Relaxed crystal structures

CaZn2 (Imma), relaxed in r2SCAN:
{"group": "Imma", "cell": {"a": 4.541, "b": 7.319, "c": 7.45}, "sites": [["Ca", "4e", 0, 0.25, 0.5508], ["Zn", "8h", 0, 0.0631, 0.1644]]}

CaZn5 (P6/mmm), relaxed in r2SCAN:
{"group": "P6/mmm", "cell": {"a": 5.31, "c": 4.183}, "sites": [["Ca", "1a", 0, 0, 0], ["Zn", "2c", "1/3", "2/3", 0], ["Zn", "3g", 0.5, 0, 0.5]]}

CaZn2 (Fd-3m), relaxed in r2SCAN:
{"group": "Fd-3m", "origin": 2, "cell": {"a": 7.781}, "sites": [["Ca", "8a", 0.125, 0.125, 0.125], ["Zn", "16d", 0.5, 0.5, 0.5]]}

CaCdZn (P-6m2), relaxed in r2SCAN:
{"group": "P-6m2", "cell": {"a": 4.718, "c": 3.683}, "sites": [["Ca", "1a", 0, 0, 0], ["Zn", "1d", "1/3", "2/3", 0.5], ["Cd", "1f", "2/3", "1/3", 0.5]]}

CaZnGe (P63/mmc), relaxed in r2SCAN:
{"group": "P6_3/mmc", "cell": {"a": 4.253, "c": 8.284}, "sites": [["Ca", "2a", 0, 0, 0], ["Zn", "2c", "1/3", "2/3", 0.25], ["Ge", "2d", "1/3", "2/3", 0.75]]}

KZn2P2 (I4/mmm), relaxed in r2SCAN:
{"group": "I4/mmm", "cell": {"a": 3.914, "c": 13.943}, "sites": [["K", "2a", 0, 0, 0], ["Zn", "4d", 0, 0.5, 0.25], ["P", "4e", 0, 0, 0.3541]]}

CaCdZn (P-6m2), relaxed in PBEsol:
{"group": "P-6m2", "cell": {"a": 4.696, "c": 3.582}, "sites": [["Ca", "1a", 0, 0, 0], ["Zn", "1d", "1/3", "2/3", 0.5], ["Cd", "1f", "2/3", "1/3", 0.5]]}

CaHgZn (P-6m2), relaxed in r2SCAN:
{"group": "P-6m2", "cell": {"a": 4.669, "c": 3.681}, "sites": [["Ca", "1a", 0, 0, 0], ["Zn", "1d", "1/3", "2/3", 0.5], ["Hg", "1f", "2/3", "1/3", 0.5]]}

CaCdZn (Imm2), relaxed in r2SCAN:
{"group": "Imm2", "cell": {"a": 4.731, "b": 7.529, "c": 7.869}, "sites": [["Ca", "2a", 0, 0, 0], ["Ca", "2b", 0, 0.5, 0.0965], ["Cd", "4d", 0, 0.1998, 0.3879], ["Zn", "4d", 0, 0.319, 0.7158]]}

Ca2CdZn3 (R-3m), relaxed in r2SCAN:
{"group": "R-3m", "cell": {"a": 5.61, "c": 13.869}, "sites": [["Ca", "6c", 0, 0, 0.3767], ["Cd", "3a", 0, 0, 0], ["Zn", "9d", 0.5, 0, 0.5]]}

SrCaZn4 (Imm2), relaxed in r2SCAN:
{"group": "Imm2", "cell": {"a": 4.64, "b": 7.564, "c": 7.535}, "sites": [["Ca", "2a", 0, 0, 0.551], ["Sr", "2b", 0, 0.5, 0.4486], ["Zn", "4d", 0, 0.1846, 0.1716], ["Zn", "4d", 0, 0.3168, 0.8452]]}

CaZn2Al2 (I4/mmm), relaxed in r2SCAN:
{"group": "I4/mmm", "cell": {"a": 4.103, "c": 11.277}, "sites": [["Ca", "2a", 0, 0, 0], ["Al", "4d", 0, 0.5, 0.25], ["Zn", "4e", 0, 0, 0.3913]]}
